Relaxed point defects in Ga3S3As (Cc)

Each is one defect in a periodic cell, named by the atoms that it adds and removes. Nearby atoms may have rearranged, and its site needn't be the most stable one. Unless it was free, the lattice is the bulk crystal's, which may come from another functional.

Ga in place of one S atom (As8Ga25S23, charge +3), relaxed in r2SCAN+rVV10:
56
Lattice="0.0923 0 10.6807 -7.6115 -7.5711 5.3311 7.6115 -7.5711 -5.3311" pbc="T T T"
S 5.758 -8.377 -3.953
S 3.761 -10.353 -1.347
S 3.679 -6.848 -1.224
Ga 3.704 -4.93 -0.115
Ga 0.068 -8.508 0.165
As 1.874 -12.281 1.324
S 5.76 -8.458 1.299
S 1.857 -4.79 1.326
S 1.896 -8.324 1.369
Ga -1.884 -10.437 2.591
Ga 1.802 -10.179 2.557
Ga 1.935 -2.894 2.645
Ga -2.011 -2.657 2.553
Ga -1.772 -6.752 2.823
Ga 5.913 -6.682 2.843
S 0.196 -14.24 4.02
As -3.841 -10.397 4.004
S -0.033 -10.362 3.992
As 3.792 -10.287 3.952
S -3.812 -6.663 3.994
S 3.864 -6.666 3.992
As -0.066 -2.832 4.003
S 0.003 -6.872 4.12
Ga 0.002 -4.953 5.19
Ga -3.813 -4.722 5.216
Ga 0.078 -12.294 5.256
Ga 3.898 -4.779 5.295
Ga -3.71 -8.464 5.452
Ga 4.006 -8.415 5.537
Ga 0.202 -0.93 5.513
As -1.92 -12.375 6.619
S 1.972 -12.383 6.611
S 1.934 -8.526 6.638
S -5.641 -8.479 6.75
S -1.931 -4.754 6.702
As 1.904 -4.771 6.664
S -1.917 -8.308 6.868
Ga 2.006 -10.434 7.932
Ga 1.926 -2.664 7.895
Ga -1.949 -10.355 7.957
Ga -1.802 -2.732 7.971
Ga 2.071 -6.708 8.08
Ga -5.492 -6.624 8.106
Ga -2.544 -6.552 8.398
S -3.801 -10.41 9.341
As 0.029 -10.416 9.341
S -0.088 -6.633 9.333
S 0.059 -2.763 9.333
S 0.141 -14.362 9.382
Ga -0.026 -12.53 10.592
Ga -3.759 -4.721 10.584
Ga 0.106 -4.674 10.625
S -1.864 -12.383 12.027
S -1.871 -8.517 11.985
S -5.555 -8.387 12.014
As -1.848 -4.808 12.026

Ga in place of one S atom (As8Ga25S23, charge -1), loosely relaxed in r2SCAN+rVV10:
56
Lattice="0.0923 0 10.6807 -7.6115 -7.5711 5.3311 7.6115 -7.5711 -5.3311" pbc="T T T"
S 5.757 -8.402 -3.858
S 3.721 -10.451 -1.376
S 3.88 -6.807 -1.181
Ga 3.772 -4.892 -0.085
Ga 0.065 -4.681 -0.031
Ga 0.143 -8.45 0.119
As 1.75 -12.296 1.242
S 1.965 -8.391 1.342
S 5.792 -8.492 1.389
S 1.919 -4.755 1.36
Ga 1.875 -10.248 2.542
Ga -1.863 -10.396 2.583
Ga -1.971 -2.729 2.631
Ga 1.875 -2.875 2.724
Ga -1.813 -6.735 2.803
Ga 5.92 -6.696 2.829
S 0.126 -6.835 3.848
S -3.885 -6.745 3.895
S 0.188 -14.291 4.009
As -3.845 -10.409 3.962
S -0.003 -10.394 3.97
As 3.812 -10.157 4.013
S 3.91 -6.615 4.048
As -0.1 -3.022 4.167
Ga 0.089 -12.341 5.224
Ga -3.797 -4.818 5.28
Ga 3.889 -4.688 5.293
Ga -3.707 -8.488 5.428
Ga -0.193 -5.364 5.502
Ga 0.169 -1.002 5.496
Ga 4.014 -8.383 5.595
As -1.872 -12.359 6.646
S 1.988 -12.345 6.558
S -5.681 -8.517 6.726
S -1.86 -8.376 6.65
S 1.97 -8.434 6.72
As 1.924 -4.825 6.652
Ga -2.087 -5.001 6.958
Ga -1.947 -10.247 7.842
Ga 2.009 -10.426 7.9
Ga 1.873 -2.737 7.906
Ga -5.507 -6.603 8.021
Ga -1.754 -2.876 8.027
Ga 2.196 -6.65 8.215
S -3.389 -6.309 8.868
S -3.783 -10.348 9.312
As 0.003 -10.338 9.268
S 0.121 -14.299 9.404
S 0.137 -6.601 9.357
S 0.132 -2.697 9.467
Ga -0.08 -12.411 10.539
Ga -3.734 -4.682 10.471
S -1.82 -8.512 11.939
S -1.878 -12.332 12.006
S -5.6 -8.44 12.037
As -1.857 -4.788 11.991

Ga in place of one S atom (As8Ga25S23, charge -3), loosely relaxed in r2SCAN+rVV10:
56
Lattice="0.0923 0 10.6807 -7.6115 -7.5711 5.3311 7.6115 -7.5711 -5.3311" pbc="T T T"
S 5.72 -8.36 -3.943
S 3.781 -10.411 -1.386
S 3.815 -6.747 -1.246
Ga 3.751 -4.845 -0.116
Ga 0.157 -8.458 0.163
As 1.949 -12.308 1.225
S 5.783 -8.457 1.339
S 1.904 -4.719 1.313
S 1.966 -8.395 1.392
Ga -1.857 -10.39 2.582
Ga 1.895 -10.294 2.558
Ga 1.901 -2.796 2.632
Ga -1.964 -2.664 2.585
Ga -1.776 -6.688 2.801
Ga 5.94 -6.725 2.805
As -3.844 -10.353 3.946
As 3.896 -10.292 3.899
S -3.796 -6.652 3.929
S 0.119 -6.676 3.888
S 0.04 -14.208 3.983
S -0.007 -10.359 3.975
S 3.925 -6.635 4.006
As -0.036 -2.868 4.056
Ga 0.066 -12.291 5.246
Ga 3.879 -4.733 5.309
Ga -3.685 -8.406 5.391
Ga -0.47 -5.06 5.45
Ga 3.999 -8.484 5.476
Ga -3.279 -4.736 5.501
Ga 0.145 -0.909 5.48
S 1.929 -12.266 6.621
As 1.837 -4.767 6.554
As -1.9 -12.355 6.652
S -5.65 -8.442 6.664
S -1.855 -8.388 6.703
S 1.966 -8.43 6.672
Ga -1.973 -5.781 7.413
Ga -1.761 -3.249 7.548
Ga 2.048 -10.356 7.95
Ga -1.934 -10.281 7.894
Ga 1.852 -2.729 7.888
Ga -5.574 -6.58 8.098
Ga 2.151 -6.584 8.107
S -3.783 -10.379 9.301
As 0.034 -10.336 9.311
S 0.139 -14.276 9.392
S 0.133 -6.627 9.381
S 0.073 -2.746 9.354
S -3.825 -6.745 9.484
Ga -3.807 -4.741 10.517
Ga 0.045 -12.418 10.598
Ga 0.125 -4.633 10.602
S -1.835 -12.312 11.991
S -1.806 -8.496 11.96
As -1.864 -4.756 11.975
S -5.627 -8.408 12.052

Ga in place of one S atom (As8Ga25S23, charge +2, atomic moments summing to 0.6 μB), loosely relaxed in r2SCAN+rVV10:
56
Lattice="0.0923 0 10.6807 -7.6115 -7.5711 5.3311 7.6115 -7.5711 -5.3311" pbc="T T T"
S 5.764 -8.375 -3.945
S 3.751 -10.353 -1.362
S 3.817 -6.806 -1.249
Ga 3.761 -4.913 -0.111
Ga 0.148 -8.481 0.164
As 1.816 -12.31 1.289
S 5.788 -8.459 1.306
S 1.907 -4.819 1.33
S 1.959 -8.357 1.402
As -1.876 -4.782 1.386
Ga -1.866 -10.418 2.58
Ga 1.842 -10.232 2.557
Ga 1.916 -2.905 2.615
Ga -1.987 -2.65 2.581
Ga -1.754 -6.733 2.845
Ga 5.908 -6.66 2.826
S 0.147 -14.27 3.992
As -3.818 -10.381 4
S -0.012 -10.387 3.981
As 3.811 -10.297 3.987
S -3.822 -6.663 3.983
S 3.871 -6.652 4
As -0.054 -2.853 4.041
S -0.02 -6.896 4.192
Ga 0.13 -12.329 5.235
Ga -3.856 -4.719 5.205
Ga -0.044 -4.973 5.263
Ga 3.87 -4.757 5.293
Ga -3.782 -8.457 5.465
Ga 4.011 -8.415 5.537
Ga 0.23 -0.922 5.51
S 2.052 -12.386 6.542
As -1.87 -12.326 6.621
S -5.812 -8.587 6.599
S 1.959 -8.496 6.661
S -2.02 -4.761 6.735
As 1.9 -4.788 6.693
S -2.086 -8.191 6.993
Ga 2.027 -10.455 7.876
Ga 1.932 -2.673 7.901
Ga -1.961 -10.294 7.961
Ga -5.564 -6.743 7.992
Ga -1.813 -2.737 7.982
Ga 2.118 -6.706 8.159
Ga -2.993 -6.475 8.486
S -3.828 -10.392 9.33
As 0.046 -10.366 9.295
S 0.066 -2.797 9.33
S 0.121 -14.337 9.38
S 0.048 -6.656 9.357
Ga -0.045 -12.465 10.533
Ga -3.607 -4.812 10.511
Ga 0.153 -4.721 10.63
S -1.869 -12.347 11.991
S -1.81 -8.493 11.986
S -5.545 -8.379 12.04

Ga in place of one S atom (As8Ga25S23, charge -2, atomic moments summing to 0.6 μB), loosely relaxed in r2SCAN+rVV10:
56
Lattice="0.0923 0 10.6807 -7.6115 -7.5711 5.3311 7.6115 -7.5711 -5.3311" pbc="T T T"
S 5.713 -8.336 -3.97
S 3.787 -10.418 -1.38
S 3.791 -6.77 -1.275
Ga 3.753 -4.884 -0.118
Ga 0.152 -8.457 0.166
As 2.002 -12.314 1.208
S 1.911 -4.747 1.334
S 5.805 -8.49 1.358
S 1.923 -8.341 1.451
Ga 1.934 -10.286 2.535
Ga -1.843 -10.4 2.574
Ga 1.926 -2.816 2.626
Ga -1.981 -2.625 2.563
Ga -1.796 -6.68 2.812
Ga 5.94 -6.726 2.805
S 0.025 -10.369 3.945
As 3.951 -10.318 3.858
S -3.851 -6.691 3.901
S 0.062 -14.194 3.978
As -3.823 -10.384 3.953
S 3.911 -6.634 3.988
As -0.04 -2.782 4.003
S -0.03 -6.598 4.105
Ga 0.081 -12.278 5.241
Ga 3.852 -4.738 5.302
Ga 4.005 -8.485 5.439
Ga -3.686 -8.434 5.385
Ga -3.299 -4.834 5.383
Ga -0.594 -4.79 5.451
Ga 0.156 -0.881 5.488
As -1.89 -12.36 6.64
S 1.946 -12.274 6.619
S 1.964 -8.456 6.632
As 1.782 -4.762 6.557
S -5.649 -8.46 6.664
S -1.857 -8.388 6.709
Ga -2.104 -5.906 7.573
Ga -1.613 -3.264 7.613
Ga 2.061 -10.353 7.94
Ga -1.93 -10.295 7.906
Ga 1.885 -2.728 7.888
Ga -5.573 -6.595 8.084
Ga 2.126 -6.607 8.075
S -3.786 -10.374 9.309
As 0.052 -10.334 9.31
S 0.149 -14.289 9.38
S 0.109 -6.626 9.37
S 0.108 -2.742 9.382
S -3.784 -6.737 9.455
Ga -3.794 -4.728 10.536
Ga 0.064 -12.428 10.574
Ga 0.141 -4.645 10.619
S -1.831 -12.311 11.97
S -1.803 -8.483 11.979
S -5.607 -8.41 12.04
As -1.851 -4.743 11.99

Ga in place of one As atom (As7Ga25S24, charge -2), relaxed in r2SCAN+rVV10:
56
Lattice="0.0923 0 10.6807 -7.6115 -7.5711 5.3311 7.6115 -7.5711 -5.3311" pbc="T T T"
S 5.803 -8.348 -3.954
S 3.824 -10.384 -1.427
S 3.849 -6.752 -1.287
Ga 3.757 -4.863 -0.136
Ga 0.179 -8.498 0.125
Ga 1.854 -12.349 1.347
S -1.866 -8.506 1.311
S 5.727 -8.517 1.304
S 1.891 -4.764 1.287
S 1.894 -8.248 1.469
Ga 1.837 -10.274 2.436
Ga -1.939 -2.669 2.521
Ga -1.849 -10.422 2.594
Ga 1.974 -2.817 2.559
Ga -1.73 -6.704 2.798
Ga 5.847 -6.693 2.778
S 0.066 -14.25 4.036
S -0.035 -10.352 4.016
As -3.845 -10.349 3.968
As 3.793 -10.342 3.976
S -3.725 -6.679 3.953
S 0.091 -6.734 4.046
S 3.855 -6.661 4.014
As 0.007 -2.775 3.971
Ga 0.064 -12.306 5.239
Ga -0.041 -4.86 5.214
Ga -3.849 -4.743 5.303
Ga 3.9 -4.722 5.268
Ga 4.076 -8.476 5.495
Ga -3.648 -8.44 5.473
Ga 0.168 -0.878 5.5
As -1.914 -12.338 6.637
S 1.933 -12.3 6.629
As 1.918 -4.782 6.639
S -1.856 -4.749 6.63
S -5.642 -8.468 6.677
S 2.017 -8.475 6.654
S -1.825 -8.362 6.716
Ga 2.024 -10.395 7.939
Ga -1.887 -10.239 7.876
Ga -1.839 -2.854 7.931
Ga 1.901 -2.709 7.893
Ga 2.131 -6.682 8.14
Ga -5.436 -6.57 8.16
S 0.048 -14.379 9.31
S -3.778 -10.391 9.284
As 0.044 -10.415 9.322
S 0.099 -6.68 9.304
S 0.043 -2.829 9.316
S -3.722 -6.848 9.561
Ga -3.795 -4.873 10.538
Ga 0.1 -12.559 10.607
Ga 0.114 -4.767 10.58
S -1.874 -12.315 11.951
As -1.838 -4.776 11.985
S -5.621 -8.408 12.069

Ga in place of one As atom (As7Ga25S24, charge -1, atomic moments summing to 0.6 μB), relaxed in r2SCAN+rVV10:
56
Lattice="0.0923 0 10.6807 -7.6115 -7.5711 5.3311 7.6115 -7.5711 -5.3311" pbc="T T T"
S 5.763 -8.393 -4.023
S 3.84 -10.379 -1.411
S 3.852 -6.771 -1.287
Ga 3.761 -4.887 -0.126
Ga 0.136 -8.438 0.11
Ga 1.914 -12.361 1.342
S 1.892 -4.783 1.295
S 5.776 -8.483 1.365
S 1.889 -8.23 1.425
Ga 1.785 -10.211 2.405
Ga -1.946 -2.683 2.504
Ga -1.875 -10.398 2.601
Ga 1.98 -2.843 2.568
Ga -1.742 -6.693 2.804
Ga 5.933 -6.669 2.846
As 3.766 -10.396 3.925
S 0.042 -14.266 4.023
As -3.848 -10.358 3.988
S -0.025 -10.37 3.983
S 0.086 -6.75 4.04
S -3.733 -6.663 3.982
S 3.886 -6.665 3.997
As 0.003 -2.775 3.96
Ga 0.071 -12.32 5.233
Ga -0.013 -4.865 5.192
Ga -3.761 -4.726 5.318
Ga 3.895 -4.74 5.264
Ga 4.009 -8.498 5.461
Ga -3.637 -8.446 5.481
Ga 0.189 -0.889 5.503
As -1.895 -12.357 6.647
S 1.934 -12.32 6.63
S -1.813 -4.755 6.637
As 1.926 -4.782 6.641
S -5.653 -8.508 6.657
S 1.987 -8.493 6.66
S -1.806 -8.38 6.714
Ga 2.047 -10.414 7.944
Ga -1.903 -10.259 7.872
Ga -1.818 -2.852 7.935
Ga 1.905 -2.705 7.899
Ga -5.506 -6.654 8.124
Ga 2.134 -6.687 8.14
S -3.773 -10.398 9.298
As 0.051 -10.36 9.318
S 0.086 -6.647 9.285
S 0.046 -2.81 9.325
S 0.132 -14.28 9.43
S -3.746 -6.854 9.486
Ga -3.814 -4.911 10.525
Ga 0.119 -4.749 10.585
Ga -0.006 -12.413 10.655
S -1.896 -12.327 12.006
S -1.799 -8.492 11.989
As -1.852 -4.788 11.968
S -5.611 -8.394 12.086

S in place of one As atom (As15Ga48S49, charge +1), relaxed in r2SCAN+rVV10:
112
Lattice="3.9211 7.5711 10.6854 -3.9211 7.5711 -10.6854 -15.3153 0 -0.0186" pbc="T T T"
S -17.319 6.677 -9.394
S -9.633 6.658 -9.365
S -5.777 6.749 -9.304
S -13.449 6.755 -9.321
Ga -17.183 8.416 -7.877
Ga -9.483 8.452 -7.869
S -15.31 8.47 -6.762
As -11.595 4.787 -6.717
As -3.939 4.778 -6.699
S -11.52 8.48 -6.7
S -3.874 8.499 -6.713
S -7.662 8.392 -6.635
Ga -15.437 10.272 -5.474
Ga -7.779 10.269 -5.48
Ga -11.501 10.398 -5.439
Ga -3.85 10.4 -5.404
Ga -11.386 6.679 -5.207
Ga -3.722 6.67 -5.197
As -13.479 10.342 -4.052
S -9.643 10.402 -4.062
S -13.424 6.664 -4.034
S -5.753 6.665 -4.026
S -1.894 6.745 -3.967
As -5.829 10.36 -4.037
S -1.981 10.401 -4.049
S -9.585 6.752 -3.942
Ga -13.408 4.742 -2.784
Ga -5.746 4.742 -2.759
Ga -9.666 4.866 -2.799
Ga -2.017 4.863 -2.809
Ga -9.571 12.31 -2.756
Ga -13.501 12.438 -2.828
Ga -5.835 12.452 -2.807
Ga -1.913 12.313 -2.737
Ga -13.269 8.457 -2.531
Ga -5.606 8.461 -2.526
S -11.561 4.736 -1.37
S -3.873 4.741 -1.386
As -15.367 4.814 -1.378
As -7.718 4.789 -1.362
S -15.303 8.492 -1.353
S -7.643 8.486 -1.358
S -15.355 12.313 -1.401
S -7.702 12.317 -1.395
As -11.555 12.356 -1.381
As -3.89 12.355 -1.362
S -11.45 8.392 -1.297
S -3.783 8.396 -1.299
Ga -7.729 2.696 -0.145
Ga -0.098 2.741 -0.147
Ga -11.437 2.828 -0.113
Ga -3.805 2.826 -0.09
Ga -11.557 10.271 -0.14
Ga -3.907 10.267 -0.132
Ga -15.297 10.413 -0.085
Ga -7.627 10.406 -0.094
Ga -15.179 6.704 0.14
Ga -7.502 6.691 0.14
Ga -11.344 14.241 0.133
Ga -3.68 14.249 0.152
S -13.416 2.773 1.266
S -9.623 2.831 1.288
As -5.778 2.78 1.308
S -1.918 2.838 1.301
S -13.292 6.661 1.289
S -9.54 6.667 1.309
S -1.881 6.68 1.329
S -13.423 10.413 1.277
As -9.603 10.359 1.291
S -5.769 10.399 1.285
As -1.958 10.361 1.312
S -5.68 6.757 1.373
Ga -13.435 4.877 2.547
Ga -5.785 4.879 2.526
Ga -9.617 12.444 2.523
Ga -1.969 12.445 2.544
Ga -9.519 4.76 2.574
Ga -1.887 4.766 2.586
Ga -13.362 12.316 2.585
Ga -5.697 12.309 2.586
Ga -9.393 8.468 2.805
Ga -1.744 8.479 2.832
S -7.657 4.736 3.938
S 0.021 4.7 3.912
S -11.485 12.322 3.94
As -11.492 4.777 3.964
As -3.845 4.793 3.986
S -7.578 8.389 4.046
S 0.089 8.388 4.045
S -11.437 8.491 3.968
S -3.779 8.492 4.001
S -3.833 12.319 3.961
Ga -7.685 10.271 5.195
Ga -0.022 10.258 5.22
Ga -11.42 10.408 5.239
Ga -3.761 10.412 5.265
Ga -11.312 6.703 5.467
Ga -3.64 6.697 5.497
S -9.553 10.403 6.614
As -5.743 10.359 6.647
S -1.89 10.401 6.633
S -9.477 6.736 6.681
S -5.678 6.663 6.672
S -1.802 6.749 6.706
S 1.999 6.672 6.694
As 1.933 10.344 6.66
Ga -5.537 8.469 8.154
Ga 2.163 8.464 8.192
S -7.603 8.491 9.341
S 0.123 8.479 9.34
S -11.313 8.42 9.422
S -3.727 8.381 9.401
